Relaxed structures: amorphous SiO2/HfO2 with an oxide layer of 75% Ga and 25% Sr

Each slab has the added oxide between SiO2 below and HfO2 above. Learned potentials melted, quenched and relaxed it. DFT then relaxed only its middle, for up to 12 steps.

A slab (Ga6Hf24O107Si24Sr2), relaxed in r2SCAN:
163
Lattice="10.5 0 0 0 10.5 0 0 0 29" pbc="T T F"
O 8.34 2.939 5.294
O 9.342 5.638 5.533
O 2.795 9.296 5.724
O 4.373 0.968 5.882
O 0.444 3.66 5.892
O 0.24 7.899 5.857
Si 9.357 4.074 5.98
O 2.63 5.498 5.998
O 7.881 7.636 6.254
O 5.598 9.187 6.304
O 5.832 3.13 6.422
Si 9.432 7.019 6.401
Si 4.148 9.952 6.429
O 2.979 3.093 6.499
Si 1.805 4.212 6.624
O 5.072 6.774 6.591
Si 1.552 8.604 6.597
Si 4.413 2.364 6.73
Si 7.42 2.819 6.702
Si 6.339 7.835 6.868
Si 3.541 6.37 7.046
O 8.438 3.956 7.378
O 2.469 7.542 7.461
O 0.802 9.751 7.46
O 7.462 1.465 7.635
O 9.897 6.681 7.941
O 3.784 10.035 8.022
O 1.189 4.68 8.08
O 4.423 2.023 8.318
O 3.766 5.393 8.321
O 6.7 7.83 8.446
Si 0.62 0.262 8.7
O 9.77 1.144 8.686
O 1.883 1.278 8.7
Si 3.447 0.871 8.883
Si 0.252 5.694 8.941
Si 8.202 1.289 9.09
O 7.274 5.357 9.632
O 8.135 2.777 9.789
O 1.119 6.788 9.828
Si 6.67 6.862 9.765
O 9.828 4.843 9.939
Si 4.02 5.487 9.884
O 0.772 9.621 9.902
O 7.283 0.342 9.978
O 5.081 6.621 10.18
Si 8.342 4.285 10.307
O 3.76 0.637 10.447
Si 1.103 8.205 10.675
O 3.405 4.53 10.893
O 7.381 7.633 10.955
O 2.603 8.43 11.306
O 9.138 0.127 11.617
Si 7.57 0.429 11.605
O 0.004 8.082 11.842
Ga 2.84 10.285 11.768
O 8.157 4.242 11.922
O 1.555 1.02 12.142
O 6.644 9.784 12.242
O 7.191 1.83 12.332
Si 6.97 8.223 12.422
Sr 2.757 3.114 12.703
Ga 10.387 0.761 12.768
Si 8.18 2.971 12.994
O 5.679 7.527 13.051
Ga 3.853 7.949 13.099
O 9.678 2.393 13.151
O 8.291 7.888 13.338
Si 9.929 8.134 13.355
O 3.518 9.731 13.391
O 3.252 6.471 13.864
O 10.163 9.696 13.951
O 0.046 6.949 14.196
O 7.638 3.47 14.44
O 1.312 3.844 14.502
O 2 1.434 15.026
O 7.344 9.96 15.013
Ga 0.529 5.448 15.078
O 4.935 0.4 15.418
O 3.704 3.295 15.492
Sr 7.305 6.641 15.509
Ga 9.076 10.205 15.495
Si 2.082 2.943 15.648
O 2.532 8.507 15.629
Hf 3.068 10.345 15.611
O 9.463 4.941 15.925
Hf 3.351 6.717 15.868
O 9.453 1.453 15.973
Ga 8.623 3.187 15.969
Si 6.071 9.912 15.968
O 5.051 5.455 16.112
O 5.377 8.374 16.137
O 1.837 5.647 16.323
Si 4.781 3.93 16.589
O 9.297 8.794 16.562
O 6.144 3.197 17.105
O 1.493 2.925 17.156
O 6.368 10.167 17.568
O 0.968 10.442 17.641
O 8.051 6.431 17.749
O 3.534 10.311 17.671
O 9.123 3.288 17.814
Hf 10.413 1.68 17.908
O 3.946 3.74 17.991
O 3.455 7.182 17.985
Hf 9.73 5.304 18.108
O 0.348 7.023 18.147
Hf 4.722 8.733 18.216
Hf 10.174 8.906 18.33
O 9.113 0.377 18.706
Hf 5.64 3.106 19.192
O 0.989 4.91 19.191
Hf 2.338 0.006 19.361
Hf 2.41 3.508 19.356
Hf 2.039 6.76 19.406
O 6.285 8.37 19.395
Hf 7.375 10.237 19.405
O 1.154 1.796 19.533
O 6.134 4.98 19.543
O 6.734 1.579 19.618
Hf 7.259 6.547 19.559
O 1.297 8.798 19.633
O 8.816 8.634 19.839
O 3.842 1.935 19.863
O 8.932 5.406 19.924
O 3.776 9.046 19.93
O 3.362 5.245 19.986
O 2.446 3.49 21.54
O 7.697 3.49 21.531
O 2.447 6.989 21.542
O 7.698 6.99 21.53
O 2.446 10.492 21.541
O 7.697 10.491 21.531
O 4.972 3.486 21.736
O 10.224 3.487 21.731
O 4.972 6.985 21.734
O 10.225 6.987 21.729
O 4.972 10.486 21.736
O 10.223 10.485 21.732
Hf 3.859 1.736 22.028
Hf 9.111 1.736 22.016
Hf 3.859 5.235 22.027
Hf 9.111 5.236 22.015
Hf 3.86 8.735 22.026
Hf 9.111 8.736 22.015
Hf 1.194 3.485 23.123
Hf 6.448 3.485 23.118
Hf 1.193 6.985 23.123
Hf 6.447 6.985 23.117
Hf 1.194 10.485 23.124
Hf 6.448 10.484 23.118
O 0.047 1.736 23.544
O 2.488 1.739 23.5
O 5.301 1.735 23.549
O 7.741 1.738 23.488
O 0.047 5.237 23.545
O 2.488 5.236 23.499
O 5.301 5.235 23.548
O 7.74 5.238 23.486
O 0.046 8.735 23.546
O 2.488 8.738 23.497
O 5.3 8.735 23.549
O 7.74 8.737 23.485

A slab (Ga6Hf24O107Si24Sr2), relaxed in r2SCAN:
163
Lattice="10.5 0 0 0 10.5 0 0 0 29" pbc="T T F"
O 6.88 1.986 5.442
O 9.453 3.037 5.432
O 0.9 5.006 5.536
O 8.8 5.603 5.657
O 7.811 8.13 5.677
O 8.746 0.333 5.815
O 3.539 5.602 5.833
O 6.226 5.941 5.936
Si 8.409 1.913 6.018
O 1.839 7.519 6.046
O 4.389 0.881 6.095
O 4.967 3.49 6.141
Si 9.922 4.499 6.052
Si 2.026 5.938 6.299
Si 7.684 6.596 6.279
O 2.057 10.131 6.347
Si 5.539 1.998 6.365
O 10.185 8.838 6.365
Si 8.664 9.329 6.426
Si 4.941 5.082 6.452
Si 1.22 8.806 6.789
Si 3.386 0.126 7.136
O 8.416 2.32 7.589
O 10.035 4.465 7.681
O 3.985 9.291 7.822
O 5.978 1.661 7.911
O 1.813 5.718 7.9
O 7.998 6.759 7.893
O 8.048 9.364 7.946
O 4.933 5.23 8.055
O 3.024 1.074 8.38
O 1.264 8.725 8.41
O 1.68 3.224 8.478
Si 0.859 4.606 8.595
O 5.887 7.891 8.604
Si 7.259 2.281 8.705
Si 7.469 8.053 8.745
Si 4.512 8.521 9.123
O 6.783 3.756 9.216
Si 2.805 2.397 9.274
Si 5.28 4.333 9.333
O 9.844 10.423 9.406
O 4.248 3.107 9.476
Si 0.567 9.385 9.738
O 7.949 1.679 10.002
O 3.676 7.472 10.014
O 0.304 4.777 10.116
O 5.316 9.549 10.27
O 7.587 8.028 10.359
O 2.794 5.038 10.51
Si 8.969 0.599 10.63
O 5.312 5.398 10.581
O 1.681 10.168 10.611
O 2.149 2.148 10.721
O 10.323 8.418 10.79
Si 3.877 6.152 10.975
Si 6.637 9.166 11.187
Si 1.364 5.084 11.312
Si 1.331 0.997 11.506
O 7.842 10.238 11.457
O 10.179 1.198 11.553
O 1.308 6.651 11.65
Sr 7.361 6.032 12.181
Si 0.195 7.678 12.19
O 6.158 8.426 12.524
O 3.869 6.287 12.571
O 1.431 4.3 12.693
O 9.432 6.98 12.838
O 1.919 0.928 12.981
O 1.008 8.56 13.312
Ga 2.82 5.108 13.69
Ga 5.181 8.081 14.056
O 7.941 4.873 14.22
O 5.92 6.455 14.35
O 3.482 8.673 14.398
Ga 1.107 1.015 14.53
Si 1.995 8.038 14.528
O 3.561 3.774 14.572
O 1.904 6.41 14.648
O 9.92 0.636 14.866
Si 6.809 5.415 15.189
Sr 9.801 6.33 15.159
O 5.805 9.005 15.586
O 1.266 8.562 15.89
O 2.079 1.403 15.955
Ga 4.361 3.153 16.026
O 8.707 8.391 16.001
O 5.873 4.394 16.052
Ga 9.574 9.971 16.144
O 5.151 1.479 16.222
Ga 4.604 10.239 16.291
O 7.613 6.125 16.499
Hf 7.071 8.338 17.175
O 8.255 0.036 17.444
O 3.019 3.439 17.52
O 3.193 9.869 17.462
O 0.348 10.226 17.704
Hf 1.59 1.539 17.841
O 8.028 3.127 17.756
O 0.43 3.254 17.832
O 0.294 6.587 17.752
O 2.85 6.651 17.76
O 5.754 6.82 17.918
Hf 1.672 8.366 17.918
O 5.801 10.031 17.907
Hf 6.706 4.871 18.01
Hf 6.797 1.46 18.105
O 5.566 3.153 18.077
Hf 1.69 4.983 18.2
O 8.315 8.303 18.88
O 3.028 1.402 19.236
Hf 9.416 3.185 19.24
O 8.335 5.135 19.223
Hf 9.544 6.745 19.344
Hf 4.282 6.778 19.324
Hf 4.292 10.052 19.342
Hf 9.419 10.235 19.255
Hf 4.118 3.167 19.386
O 2.968 8.465 19.522
O 8.226 1.397 19.596
O 0.248 1.415 19.66
O 3.006 4.914 19.66
O 0.285 8.483 19.698
O 5.521 1.357 19.787
O 0.316 4.94 19.783
O 5.538 4.99 19.766
O 5.46 8.44 19.894
O 4.372 3.189 21.44
O 9.621 3.184 21.432
O 4.372 6.689 21.439
O 9.62 6.688 21.432
O 4.373 10.192 21.439
O 9.622 10.189 21.436
O 1.652 3.191 21.627
O 6.901 3.192 21.633
O 1.651 6.689 21.632
O 6.901 6.693 21.639
O 1.653 10.188 21.63
O 6.902 10.194 21.634
Hf 0.537 1.439 21.913
Hf 5.787 1.442 21.923
Hf 0.539 4.938 21.914
Hf 5.789 4.941 21.924
Hf 0.539 8.439 21.915
Hf 5.79 8.443 21.922
Hf 3.123 3.189 23.023
Hf 8.377 3.189 23.02
Hf 3.126 6.688 23.024
Hf 8.379 6.689 23.023
Hf 3.125 10.189 23.022
Hf 8.376 10.191 23.022
O 1.98 1.442 23.439
O 4.423 1.439 23.399
O 7.231 1.442 23.447
O 9.675 1.44 23.392
O 1.98 4.939 23.444
O 4.423 4.94 23.398
O 7.234 4.94 23.45
O 9.675 4.937 23.389
O 1.981 8.44 23.445
O 4.423 8.439 23.395
O 7.233 8.445 23.449
O 9.675 8.434 23.391

A slab (Ga6Hf24O107Si24Sr2), relaxed in r2SCAN:
163
Lattice="10.5 0 0 0 10.5 0 0 0 29" pbc="T T F"
O 8.882 0.385 5.104
O 0.942 1.291 5.197
O 3.593 0.827 5.331
O 0.524 9.231 5.326
O 6.196 0.616 5.416
O 0.556 6.672 5.558
Si 10.387 0.167 5.684
O 2.601 3.229 5.839
Si 7.65 1.052 5.949
Si 2.325 1.642 5.94
O 7.774 2.646 5.897
O 9.667 4.363 6.055
O 2.803 8.039 6.063
O 5.389 7.23 6.246
Si 1.197 8.036 6.179
Si 4.857 0.524 6.314
O 7.023 5.058 6.32
Si 0.125 5.529 6.625
Si 8.195 3.984 6.676
O 4.294 5.002 6.651
Si 5.708 5.776 6.907
Si 4.173 8.086 6.923
O 4.696 9.592 7.016
Si 2.924 4.26 7.054
O 10.269 0.291 7.294
O 1.544 5.079 7.285
O 7.701 0.554 7.502
O 2.305 1.253 7.543
O 4.858 1.587 7.572
O 9.619 6.216 7.718
O 0.794 8.129 7.776
O 8.791 8.791 8.198
Si 8.999 10.402 8.204
O 8.339 3.732 8.273
Si 3.509 1.893 8.45
O 3.883 7.493 8.417
O 3.242 3.494 8.459
O 5.988 5.991 8.495
Si 9.894 7.629 8.455
Si 4.978 6.84 9.433
O 8.987 0.297 9.774
O 3.757 1.497 9.942
Si 8.533 3.581 9.911
O 10.014 7.401 10.048
O 5.779 8.046 10.181
O 10.085 3.228 10.265
O 6.29 0.065 10.37
O 4.264 5.955 10.541
O 7.644 2.331 10.584
O 8.028 4.942 10.598
Si 7.742 0.726 10.761
O 3.77 9.64 10.938
O 1.531 0.613 10.996
Si 5.383 9.37 10.984
Si 3.132 0.608 11.078
Ga 0.541 2.454 11.552
Si 9.938 7.358 11.645
O 2.16 3.229 11.811
O 4.798 3.834 11.963
Si 4.621 5.503 12.073
O 8.039 0.096 12.245
O 0.06 5.953 12.219
O 8.383 7.487 12.25
Ga 7.665 5.539 12.254
O 0.303 8.552 12.278
O 3.777 1.344 12.453
O 6.026 6.133 12.55
Ga 0.695 10.291 12.469
Si 3.538 3.063 12.558
O 5.599 9.275 12.614
O 10.316 1.335 12.822
O 3.433 5.823 13.043
Ga 7.431 8.981 13.013
O 8.694 4.609 13.457
Si 10.242 5.051 13.6
O 2.144 9.985 13.614
O 0.623 3.735 13.937
Sr 2.063 7.399 13.867
Hf 4.226 0.112 14.209
O 3.584 3.319 14.213
Sr 8.389 1.407 14.574
O 5.581 1.635 14.62
O 0.178 6.093 14.744
O 7.304 9.549 14.73
O 6.105 4.294 14.901
Si 5.037 3.111 15.119
O 2.992 1.167 15.347
O 3.7 9.046 15.334
Hf 1.69 2.782 15.385
O 7.819 6.815 15.401
O 0.315 8.631 15.459
O 0.364 1.296 15.691
Hf 1.491 10.148 15.662
Ga 6.551 5.643 16.073
Hf 9.697 7.01 16.235
Ga 6.995 8.451 16.186
O 5.563 7.201 16.545
O 4.596 3.155 16.657
O 1.797 3.52 17.123
O 9.33 5.193 17.064
Hf 3.993 8.333 17.236
O 7.752 1.192 17.306
O 2.74 6.875 17.336
O 8.503 8.528 17.276
O 5.833 9.677 17.261
O 2.324 9.805 17.444
O 6.744 4.838 17.758
Si 6.539 0.375 18.085
O 0.087 7.274 18.055
Hf 5.401 3.468 18.434
O 5.457 1.426 18.649
Hf 8.704 4.835 18.833
O 10.319 0.004 18.863
O 10.176 3.042 18.902
Hf 8.986 1.506 18.97
Hf 1.791 3.46 19.101
O 3.729 4.515 19.099
Hf 1.814 6.883 19.133
Hf 9.353 8.494 19.108
O 3.45 8.535 19.275
Hf 1.826 10.137 19.342
O 7.501 10.267 19.336
O 7.511 3.137 19.377
O 2.608 1.522 19.454
O 8.149 6.733 19.53
O 0.968 5.184 19.587
O 0.829 8.465 20.007
O 5.231 3.202 20.599
O 5.296 6.697 20.555
O 5.197 10.193 20.703
O 8.712 1.415 21.014
Hf 4.178 1.423 21.106
O 8.671 4.811 21.061
O 2.824 6.667 21.123
O 8.675 8.633 21.075
O 2.761 3.315 21.189
Hf 4.247 4.982 21.177
Hf 4.314 8.42 21.198
O 2.789 10.173 21.205
Hf 7.18 3.204 21.444
Hf 7.179 6.708 21.444
Hf 7.18 10.206 21.447
O 6.29 1.455 22.069
O 0.265 3.196 22.101
O 6.291 4.956 22.062
O 0.264 6.701 22.103
O 6.289 8.455 22.071
O 0.264 10.199 22.112
Hf 9.702 1.453 22.817
Hf 9.703 4.954 22.804
Hf 9.702 8.454 22.812
O 3.342 1.452 22.99
Hf 2.016 3.201 23.037
O 3.344 4.955 22.989
Hf 2.017 6.702 23.039
O 3.346 8.454 23
Hf 2.017 10.199 23.042
O 8.488 3.203 23.163
O 8.486 6.698 23.159
O 8.485 10.2 23.17
O 0.976 1.454 23.886
O 0.977 4.949 23.877
O 0.975 8.448 23.884

A slab (Ga6Hf24O107Si24Sr2), relaxed in r2SCAN:
163
Lattice="10.5 0 0 0 10.5 0 0 0 29" pbc="T T F"
O 8.595 2.858 5.386
O 0.786 3.398 5.562
O 10.207 0.818 5.651
O 5.875 2.416 5.708
O 2.65 5.409 5.725
O 3.262 2.797 5.861
O 3.583 8.041 5.934
O 1.741 9.798 5.927
Si 10.053 2.413 5.989
O 4.184 0.282 6.147
Si 7.246 3.088 6.287
Si 2.167 3.931 6.266
O 9.866 8.601 6.345
Si 4.482 1.883 6.392
O 5.073 6.066 6.499
Si 3.532 6.531 6.538
O 7.477 7.368 6.536
Si 3.209 9.513 6.522
Si 0.245 10.005 6.461
O 7.181 4.684 6.57
Si 6.567 6.095 7.073
Si 8.673 8.107 7.369
O 10.048 2.59 7.599
O 7.49 2.323 7.697
O 2.063 4.099 7.9
O 4.572 2.184 7.981
O 2.935 6.519 8.059
O 3.147 9.309 8.124
O 0.291 10.341 8.051
O 8.343 9.506 8.163
Si 8.811 2.454 8.619
O 8.938 7.068 8.638
O 6.499 6.269 8.694
Si 2.335 5.307 8.971
Si 9.527 10.202 9.061
O 8.998 1.143 9.485
Si 4.788 1.63 9.548
O 8.931 3.75 9.568
O 4.537 0.04 9.729
O 0.934 5.569 9.711
Si 7.65 6.817 9.68
Si 3.389 9.4 9.736
O 3.474 5.324 10.156
O 3.676 2.511 10.314
O 6.193 1.77 10.432
O 9.801 9.438 10.428
O 3.772 7.969 10.48
O 7.041 8.056 10.546
O 2.177 9.935 10.686
O 7.852 5.736 10.82
Si 8.707 4.397 11.034
Si 3.437 6.565 11.239
Si 0.99 5.205 11.306
O 1.633 3.733 11.479
Si 2.946 2.84 11.711
Si 6.82 1.068 11.788
O 9.997 5.025 11.821
O 8.428 0.81 11.883
O 7.942 3.328 11.899
O 1.936 6.399 11.925
O 6.217 10.054 11.917
Si 9.456 10.073 11.89
Si 6.96 8.623 12.06
Si 1.963 10.422 12.241
O 2.493 1.455 12.367
O 4.482 6.228 12.444
O 8.574 8.847 12.545
O 0.354 10.428 12.548
O 3.932 3.655 12.695
O 6.411 1.763 13.25
Si 4.635 4.908 13.407
O 6.529 7.899 13.433
O 2.67 9.646 13.432
Ga 7.532 3.29 13.643
O 6.169 4.537 13.81
O 8.884 3.826 14.658
Hf 8.104 8.524 14.728
Ga 5.383 1.354 14.828
O 8.92 10.284 14.842
O 4.152 5.218 14.951
O 4.811 10.157 15.034
O 3.708 2.06 15.148
Hf 2.824 0.231 15.239
O 1.13 1.371 15.195
O 9.236 7.094 15.266
Sr 4.79 7.761 15.405
O 0.848 5.559 15.582
Ga 10.424 0.134 15.682
O 1.209 9.121 15.731
O 6.409 2.556 15.838
Ga 5.657 4.339 15.798
Hf 9.266 5.187 15.939
Ga 1.18 7.223 16.125
Sr 1.888 3.396 16.328
O 6.936 8.749 16.253
O 7.055 5.392 16.398
O 2.792 7.705 17.203
O 2.75 0.183 17.325
O 10.094 4.022 17.351
O 10.432 0.134 17.553
O 5.032 4.028 17.587
O 5.281 0.49 17.743
O 0.158 7.611 17.658
O 5.514 7.408 17.878
Hf 6.399 2.264 17.958
Hf 1.477 9.241 17.971
Hf 6.569 9.388 18.118
O 7.735 0.772 18.215
Ga 6.53 5.75 18.2
O 8.29 6.034 18.647
O 7.586 3.569 18.766
O 2.856 2.385 18.915
Hf 3.839 0.576 19.143
O 2.904 5.673 19.103
O 8.218 8.974 19.146
Hf 9.396 0.364 19.233
Hf 9.451 4.055 19.209
Hf 3.925 7.398 19.16
Hf 3.913 4.023 19.334
Hf 9.555 7.4 19.285
O 2.856 9.195 19.437
O 5.305 2.209 19.708
O 10.213 2.194 19.685
O 5.429 5.643 19.735
O 5.343 9.243 19.729
O 0.2 9.256 19.733
O 0.056 5.684 19.817
O 4.139 0.456 21.388
O 9.389 0.461 21.382
O 4.135 3.959 21.385
O 9.384 3.961 21.383
O 4.138 7.459 21.388
O 9.387 7.453 21.385
O 1.415 0.454 21.584
O 6.667 0.456 21.575
O 1.413 3.956 21.588
O 6.662 3.955 21.576
O 1.415 7.449 21.587
O 6.664 7.456 21.576
Hf 0.3 2.205 21.869
Hf 5.549 2.205 21.866
Hf 0.298 5.702 21.875
Hf 5.548 5.705 21.865
Hf 0.302 9.203 21.869
Hf 5.548 9.206 21.87
Hf 2.886 0.453 22.973
Hf 8.136 0.456 22.965
Hf 2.887 3.953 22.974
Hf 8.133 3.955 22.967
Hf 2.886 7.452 22.975
Hf 8.133 7.454 22.967
O 4.179 2.204 23.339
O 9.427 2.207 23.338
O 4.182 5.705 23.342
O 9.428 5.704 23.347
O 4.18 9.207 23.345
O 9.428 9.208 23.336
O 1.738 2.204 23.4
O 6.986 2.205 23.393
O 1.739 5.702 23.406
O 6.987 5.706 23.391
O 1.737 9.201 23.398
O 6.987 9.206 23.393

A slab (Ga6Hf24O107Si24Sr2), relaxed in r2SCAN:
163
Lattice="10.5 0 0 0 10.5 0 0 0 29" pbc="T T F"
O 2.804 2.815 5.448
O 8.186 3.61 5.429
O 5.684 2.677 5.595
O 4.209 0.537 5.659
O 9.304 6.249 5.686
O 7.726 0.898 5.813
O 0.268 4.088 5.769
O 0.856 7.983 5.87
Si 4.201 2.12 6.021
Si 7.235 2.443 6.104
Si 9.264 4.665 6.102
O 8.827 8.846 6.112
O 6.186 9.282 6.091
O 3.549 8.567 6.179
Si 1.425 3.113 6.34
Si 9.853 7.605 6.422
Si 4.667 9.713 6.479
Si 7.643 9.903 6.505
O 0.707 1.694 6.733
Si 2.077 8.446 6.854
O 1.689 9.894 7.459
O 4.124 2.274 7.627
O 7.365 2.613 7.726
O 1.978 3.761 7.725
O 8.797 4.752 7.657
Si 0.971 0.713 8.016
O 10.065 7.369 8.048
O 2.145 7.383 8.087
O 4.688 10.034 8.068
O 7.71 10.076 8.115
Si 2.926 2.761 8.594
Si 7.881 3.848 8.644
O 10.11 0.345 8.779
O 1.993 1.491 9.024
Si 0.854 7.152 9.051
O 6.795 4.811 9.344
Si 8.69 10.259 9.373
O 1.275 5.679 9.601
Si 4.515 9.911 9.705
O 8.97 3.468 9.791
O 2.853 3.578 10.016
O 8.716 8.823 10.137
O 5.061 0.911 10.189
O 3.061 9.669 10.241
O 0.613 8.036 10.387
O 5.513 8.739 10.354
O 8.191 0.755 10.536
O 9.288 6.189 10.454
Si 1.797 4.651 10.704
Si 9.242 4.604 10.919
Si 9.591 7.719 10.891
O 5.596 3.416 10.998
Si 6.41 4.812 10.958
O 5.574 6.175 11.241
O 0.281 4.262 11.443
Si 5.246 1.896 11.454
Si 5.572 7.771 11.658
Sr 2.025 0.481 11.803
O 7.846 4.67 11.786
O 2.629 5.107 12
Si 7.972 0.921 12.146
O 3.842 2.054 12.25
O 6.426 1.303 12.398
O 6.993 7.926 12.417
O 9.574 7.818 12.512
O 8.965 2.102 12.629
O 4.441 8.223 12.737
Ga 3.658 3.805 12.942
O 8.336 10.08 12.992
Si 8.235 8.488 13.256
O 5.282 4.286 13.524
Sr 0.82 5.606 13.729
O 0.439 1.028 13.794
O 2.754 9.885 14.005
Si 9.751 2.123 14.088
O 2.31 3.467 14.121
Si 3.725 8.568 14.169
O 2.76 7.266 14.479
O 10.086 3.652 14.577
O 8.275 7.989 14.765
Ga 1.327 0.013 15.07
O 8.678 1.718 15.255
Ga 5.596 4.334 15.282
O 7.381 5.049 15.391
O 4.788 8.734 15.396
O 0.548 9.068 15.821
Ga 8.187 3.365 15.873
O 3.953 4.822 15.933
Hf 2.193 3.396 16.046
Ga 3.04 6.39 16.029
Ga 7.807 6.737 15.965
O 1.409 5.398 16.229
O 1.395 1.436 16.293
O 6.261 2.914 16.341
O 6.646 7.356 17.212
O 9.159 6.842 17.343
O 3.597 2.851 17.436
Hf 5.224 8.818 17.38
O 3.993 0.05 17.532
O 8.986 3.808 17.487
O 3.726 7.289 17.453
O 6.49 10.489 17.456
O 9.249 0.017 17.642
Hf 10.362 8.715 17.593
Hf 5.337 1.677 17.717
O 0.998 3.418 17.808
Hf 0.134 5.326 18.016
Hf 0.232 1.442 18.105
O 1.073 7.246 18.302
O 1.153 10.052 18.424
O 6.837 1.948 19.045
O 6.844 5.268 19.138
Hf 7.718 7.079 19.113
Hf 7.836 10.475 19.069
Hf 2.909 0.065 19.213
Hf 2.738 3.464 19.217
Hf 7.936 3.672 19.227
Hf 2.868 6.799 19.23
O 6.6 8.757 19.295
O 1.586 5.153 19.404
O 1.665 1.721 19.502
O 9.183 8.672 19.495
O 4.218 1.726 19.619
O 9.343 1.768 19.606
O 4.025 5.169 19.625
O 9.383 5.257 19.643
O 3.793 8.716 19.601
O 2.907 3.478 21.283
O 8.158 3.486 21.287
O 2.913 6.984 21.282
O 8.161 6.983 21.288
O 2.911 10.49 21.287
O 8.162 10.483 21.287
O 0.186 3.484 21.483
O 5.436 3.482 21.48
O 0.188 6.982 21.477
O 5.438 6.984 21.484
O 0.188 10.483 21.485
O 5.44 10.484 21.478
Hf 4.321 1.732 21.771
Hf 9.574 1.733 21.771
Hf 4.325 5.233 21.766
Hf 9.572 5.233 21.771
Hf 4.326 8.735 21.768
Hf 9.574 8.732 21.771
Hf 1.659 3.482 22.87
Hf 6.907 3.482 22.871
Hf 1.66 6.981 22.866
Hf 6.911 6.982 22.874
Hf 1.66 10.483 22.872
Hf 6.909 10.483 22.87
O 2.953 1.734 23.246
O 8.201 1.735 23.242
O 2.954 5.232 23.236
O 8.204 5.235 23.246
O 2.954 8.735 23.238
O 8.204 8.733 23.244
O 0.511 1.734 23.298
O 5.76 1.732 23.297
O 0.513 5.235 23.296
O 5.762 5.233 23.295
O 0.513 8.73 23.297
O 5.763 8.736 23.299

A slab (Ga6Hf24O107Si24Sr2), relaxed in r2SCAN:
163
Lattice="10.5 0 0 0 10.5 0 0 0 29" pbc="T T F"
O 7.322 1.73 5.404
O 6.641 9.567 5.484
O 9.236 10.458 5.513
O 0.609 8.67 5.629
O 7.77 4.581 5.722
O 7.495 7.1 5.67
O 1.306 0.767 5.873
O 10.034 6.24 5.936
Si 7.697 0.242 5.957
O 2.22 6.694 6.13
O 4.83 7.526 6.072
Si 6.352 8.117 6.216
Si 0.179 10.134 6.168
O 3.028 2.708 6.343
Si 7.357 3.101 6.311
Si 8.454 5.959 6.312
O 4.219 4.967 6.432
Si 0.727 7.261 6.43
Si 3.73 6.478 6.697
O 5.844 3.1 6.928
Si 1.938 1.7 7.045
Si 4.263 3.494 7.099
O 8.655 2.882 7.239
O 7.672 0.173 7.591
O 0.671 2.4 7.846
O 6.643 8.289 7.799
O 0.143 10.117 7.798
O 8.443 6.073 7.946
O 0.541 7.594 8.03
O 2.887 0.908 8.131
O 3.634 6.554 8.294
Si 9.725 2.888 8.427
Si 7.491 9.409 8.6
O 3.903 3.24 8.691
Si 0.024 8.908 8.879
O 10.012 4.357 9.062
O 8.915 8.847 9.161
Si 3.312 1.883 9.363
Si 9.064 5.616 9.414
O 9.337 1.908 9.698
Si 3.944 6.3 9.837
O 5.473 5.784 9.927
O 6.593 9.821 9.893
O 0.998 9.178 10.087
O 4.548 1.316 10.225
O 2.134 2.343 10.36
O 7.88 5.114 10.358
O 9.915 6.615 10.421
O 3.043 5.189 10.569
O 3.678 7.692 10.654
Si 6.418 5.014 10.996
O 6.167 3.388 11.092
Si 9.455 1.379 11.234
O 8.429 0.147 11.489
Si 5.216 2.113 11.47
Si 6.905 10.111 11.454
O 0.394 0.694 11.638
Si 0.827 9.66 11.622
Hf 2.544 3.708 11.701
Si 10.4 7.012 11.942
O 6.131 0.924 12.108
O 1.517 6.86 12.057
Si 2.843 7.812 12.053
O 10.183 8.645 12.219
O 2.27 9.339 12.282
O 9.241 2.497 12.361
O 6.263 5.733 12.432
O 6.708 8.789 12.367
O 4.114 2.746 12.465
O 1.083 4.12 12.844
Ga 5.671 7.359 12.998
O 9.575 6.38 13.159
O 3.864 7.404 13.214
Ga 0.073 2.863 13.658
Sr 7.484 2.155 14.107
Sr 8.371 8.571 14.361
O 9.175 0.377 14.605
O 1.179 1.737 14.568
Ga 10.076 5.501 14.714
O 9.467 3.767 14.815
O 6.04 7.575 14.835
O 6.183 0.263 14.983
O 1.179 6.025 15.48
Hf 0.242 0.44 15.616
O 0.786 9.075 15.673
Ga 1.841 7.626 15.848
O 3.582 8.586 15.825
O 8.819 6.301 15.902
Si 4.841 7.489 15.884
O 4.246 6.005 16.115
Si 6.7 0.297 16.45
O 7.557 1.693 16.718
O 7.797 9.583 16.753
O 5.292 7.921 17.459
O 5.512 0.22 17.66
O 2.696 0.702 17.718
O 10.14 0.714 17.672
O 2.321 3.844 17.734
O 10.142 3.953 17.724
Hf 9.084 5.738 17.711
O 2.536 7.404 17.743
O 4.765 3.655 17.814
Hf 3.539 5.413 17.872
O 10.268 7.518 17.866
Hf 3.622 9.38 17.868
Hf 8.792 2.441 18.088
Ga 3.416 2.334 18.315
O 7.666 4.294 18.251
Hf 8.805 8.917 18.286
O 7.817 7.122 18.588
Hf 0.988 0.552 19.283
Hf 6.077 3.722 19.275
Hf 0.948 3.992 19.302
Hf 1.122 7.425 19.321
Hf 6.059 7.678 19.301
O 2.062 9.299 19.268
O 7.284 2.013 19.397
Ga 6.128 0.502 19.471
O 2.196 5.67 19.512
O 5.072 5.744 19.469
O 7.241 9.425 19.481
O 4.765 2.044 19.741
O 2.045 2.244 19.674
O 10.126 5.71 19.733
O 4.668 9.189 19.692
O 10.019 2.248 19.764
O 10.087 9.355 19.784
O 0.698 0.471 21.408
O 5.947 0.471 21.398
O 0.697 3.969 21.405
O 5.945 3.974 21.398
O 0.699 7.475 21.404
O 5.947 7.471 21.396
O 3.42 0.475 21.591
O 8.672 0.472 21.598
O 3.416 3.972 21.59
O 8.671 3.973 21.598
O 3.421 7.473 21.598
O 8.669 7.475 21.592
Hf 4.536 2.224 21.877
Hf 9.788 2.223 21.89
Hf 4.533 5.721 21.879
Hf 9.784 5.725 21.883
Hf 4.536 9.224 21.877
Hf 9.788 9.222 21.889
Hf 1.954 0.471 22.989
Hf 7.2 0.471 22.984
Hf 1.95 3.97 22.988
Hf 7.197 3.972 22.984
Hf 1.95 7.472 22.988
Hf 7.197 7.472 22.983
O 0.655 2.223 23.365
O 3.099 2.222 23.407
O 5.904 2.225 23.351
O 8.345 2.222 23.41
O 0.652 5.726 23.356
O 3.094 5.718 23.408
O 5.9 5.723 23.355
O 8.342 5.725 23.407
O 0.658 9.221 23.363
O 3.1 9.225 23.407
O 5.904 9.223 23.352
O 8.346 9.22 23.411
